Relaxed surfaces of Ca2Pt8Si (P-6m2)

Miller indices refer to the conventional cell with roughly a = 5.4 Å, c = 7.8 Å. A slab's termination, or an adsorbate's site, needn't be the most stable one. Unless it was free, the lattice is the bulk crystal's, which may come from another functional.

A (10-10) slab (4 Ca, 16 Pt and 2 Si atoms), relaxed in r2SCAN with the first 11 atoms held:
22
Lattice="5.4098 0 0 0 7.9195 0 0 0 22.8669" pbc="T T F"
Pt 0 2.369 6.229
Pt 0 5.55 6.229
Ca 2.705 3.96 6.437
Ca 2.705 0 6.606
Pt 0 0 7.537
Si 0 3.96 7.886
Pt 1.386 2.239 8.66
Pt 4.024 2.239 8.66
Pt 1.386 5.68 8.66
Pt 4.024 5.68 8.66
Pt 2.705 0 9.422
Ca 0 0 10.909
Pt 2.705 2.304 10.896
Pt 2.705 5.616 10.896
Ca 0 3.96 10.954
Si 2.705 3.96 12.673
Pt 1.293 2.227 13.205
Pt 4.117 2.227 13.205
Pt 1.293 5.692 13.205
Pt 4.117 5.692 13.205
Pt 2.705 0 13.278
Pt 0 0 13.764

A (10-10) slab with H added as an adsorbate (4 Ca, 1 H, 16 Pt and 2 Si atoms), relaxed in r2SCAN with the first 11 atoms held:
23
Lattice="5.4098 0 0 0 7.9195 0 0 0 22.8669" pbc="T T F"
Pt 0 0 6.555
Pt 2.705 0 7.052
Pt 1.293 2.236 7.117
Pt 4.117 2.236 7.117
Pt 1.293 5.683 7.117
Pt 4.117 5.683 7.117
Si 2.705 3.96 7.709
Ca 0 0 9.383
Pt 2.705 2.239 9.422
Ca 0 3.96 9.383
Pt 2.705 5.68 9.422
Pt 2.705 0.003 10.784
Pt 1.352 2.108 11.679
Pt 4.058 2.108 11.679
Pt 1.352 5.819 11.68
Pt 4.057 5.819 11.68
Si 0 3.964 12.312
Pt 0 0.004 13.018
Ca 2.705 0.007 13.731
Ca 2.705 3.965 13.725
Pt 0 2.504 14.132
Pt 0 5.425 14.13
H 0 3.965 15.191

A (10-10) slab with CO added as an adsorbate (1 C, 4 Ca, 1 O, 16 Pt and 2 Si atoms), relaxed in r2SCAN with the first 11 atoms held:
24
Lattice="5.4098 0 0 0 7.9195 0 0 0 22.8669" pbc="T T F"
Pt 0 0 6.555
Pt 2.705 0 7.052
Pt 1.293 2.236 7.117
Pt 4.117 2.236 7.117
Pt 1.293 5.683 7.117
Pt 4.117 5.683 7.117
Si 2.705 3.96 7.709
Ca 0 0 9.383
Pt 2.705 2.239 9.422
Ca 0 3.96 9.383
Pt 2.705 5.68 9.422
Pt 2.709 0 10.786
Pt 1.357 2.084 11.703
Pt 4.063 2.086 11.701
Pt 1.356 5.836 11.703
Pt 4.063 5.835 11.7
Si 0.008 3.96 12.262
Pt 0.004 0.001 13.135
Ca 2.714 3.961 13.659
Ca 2.71 0.002 13.79
Pt 0.008 2.549 14.175
Pt 0.008 5.371 14.175
C 0.008 3.961 15.646
O 0.008 3.959 16.823

A (10-10) slab with CO added as an adsorbate (1 C, 4 Ca, 1 O, 16 Pt and 2 Si atoms), relaxed in r2SCAN with the first 11 atoms held:
24
Lattice="5.4098 0 0 0 7.9195 0 0 0 22.8669" pbc="T T F"
Pt 0 0 6.555
Pt 2.705 0 7.052
Pt 1.293 2.236 7.117
Pt 4.117 2.236 7.117
Pt 1.293 5.683 7.117
Pt 4.117 5.683 7.117
Si 2.705 3.96 7.709
Ca 0 0 9.383
Pt 2.705 2.239 9.422
Ca 0 3.96 9.383
Pt 2.705 5.68 9.422
Pt 2.704 7.913 10.801
Pt 1.368 2.145 11.662
Pt 4.042 2.144 11.661
Pt 1.359 5.812 11.739
Pt 4.053 5.814 11.739
Si 0 3.966 12.339
Pt 0 0.059 12.925
Ca 2.705 0.006 13.753
Ca 2.706 3.971 13.756
Pt 0 2.464 14.087
Pt 5.409 5.598 14.186
C 0.008 5.187 15.988
O 0.016 4.981 17.126

A (10-10) slab (4 Ca, 16 Pt and 2 Si atoms), relaxed in r2SCAN with the first 11 atoms held:
22
Lattice="5.4098 0 0 0 7.9195 0 0 0 22.8669" pbc="T T F"
Pt 0 0 6.555
Pt 2.705 0 7.052
Pt 1.293 2.236 7.117
Pt 4.117 2.236 7.117
Pt 1.293 5.683 7.117
Pt 4.117 5.683 7.117
Si 2.705 3.96 7.709
Ca 0 0 9.383
Pt 2.705 2.239 9.422
Ca 0 3.96 9.383
Pt 2.705 5.68 9.422
Pt 2.704 0 10.784
Pt 1.358 2.123 11.674
Pt 4.049 2.122 11.674
Pt 1.358 5.796 11.673
Pt 4.049 5.797 11.674
Si 5.407 3.96 12.345
Pt 0 0 12.926
Ca 2.701 0 13.711
Ca 2.703 3.96 13.784
Pt 5.409 2.466 14.098
Pt 5.409 5.453 14.098
